Relaxed structures: In0.375Ga0.625As/In0.5625Al0.3125Ga0.125P on In0.125Ga0.875As(001)

Each layer is strained to the substrate's lattice, and an alloy is one quasirandom cell.

A superlattice of the two layers (Al6As24Ga19In23P24), relaxed in r2SCAN:
96
Lattice="8.0681 0 0 0 8.0681 0 0 0 34.7974" pbc="T T T"
Ga 4.072 4.073 0.728
Ga 8.029 4.078 0.708
Ga 4.079 8.023 0.734
In 8.036 8.034 0.729
As 2.015 4.119 2.073
As 6.053 4.124 2.157
As 2.128 7.971 2.186
As 5.949 7.968 2.27
Ga 2.055 6.006 3.639
In 2.06 2.049 3.652
In 6.014 2.049 3.704
Ga 6.02 6.007 3.694
As 0.017 6.042 5.021
As 4.023 5.944 5.142
As 0.018 2.005 5.214
As 4.021 2.12 5.334
In 0.009 4.077 6.733
Ga 4.029 4.078 6.742
In 0.01 8.007 6.739
In 4.029 8.02 6.741
As 5.953 4.056 8.246
As 2.12 4.056 8.256
As 2.02 8.06 8.372
As 6.052 8.059 8.362
Ga 2.053 2.057 9.7
Ga 6.019 2.057 9.697
Ga 2.052 6.023 9.699
Ga 6.019 6.023 9.697
As 0.004 5.957 11.021
As 0.004 2.125 11.063
As 4.033 6.049 11.127
As 4.034 2.017 11.17
Ga 0.006 4.071 12.538
Ga 4.031 4.062 12.548
In 0.007 8.049 12.557
Ga 4.031 8.035 12.559
As 6.053 4.118 13.926
As 2.019 4.117 13.955
As 5.947 7.976 14.042
As 2.125 7.977 14.07
In 2.061 2.05 15.535
In 6.014 2.05 15.491
Ga 2.056 6.009 15.516
Ga 6.018 6.007 15.476
As 8.048 6.046 16.844
As 4.062 5.943 16.966
As 8.049 2.008 17.051
As 4.061 2.123 17.171
Ga 4.076 4.085 18.58
In 8.02 4.087 18.564
In 4.078 8.015 18.569
In 8.012 8.005 18.573
P 2.119 4.081 19.887
P 2.011 8.025 20.001
P 5.942 4.073 20.066
P 6.042 8.042 20.182
In 2.049 2.053 21.388
Ga 6.01 2.053 21.406
In 2.054 6.016 21.498
Al 6.014 6.026 21.469
P 7.968 2.129 22.747
P 7.949 5.941 22.827
P 4.126 2.019 22.861
P 4.156 6.051 22.944
Al 4.082 0.026 24.197
In 8.009 0.027 24.188
Al 4.08 4.009 24.188
Al 8.013 4.008 24.179
P 2.013 4.024 25.395
P 2.121 0.003 25.511
P 6.046 3.926 25.539
P 5.931 0.105 25.658
In 2.053 2.052 26.996
Al 6.018 2.054 27
In 2.058 6.009 26.989
In 6.019 6.013 26.99
P 7.956 2.02 28.341
P 8.062 6.054 28.445
P 4.149 2.129 28.458
P 4.052 5.944 28.561
In 4.09 0.032 29.911
In 7.999 0.035 29.909
Ga 4.086 4.007 29.91
In 8.007 4.005 29.909
P 2.121 3.993 31.204
P 2.01 0.036 31.319
P 5.936 4.021 31.419
P 6.044 0.02 31.537
In 2.053 6.013 32.709
In 2.05 2.054 32.808
Ga 6.011 2.056 32.817
Al 6.017 6.023 32.75
P 7.977 5.945 34.067
P 7.967 2.126 34.168
P 4.126 6.048 34.177
P 4.13 2.016 34.279
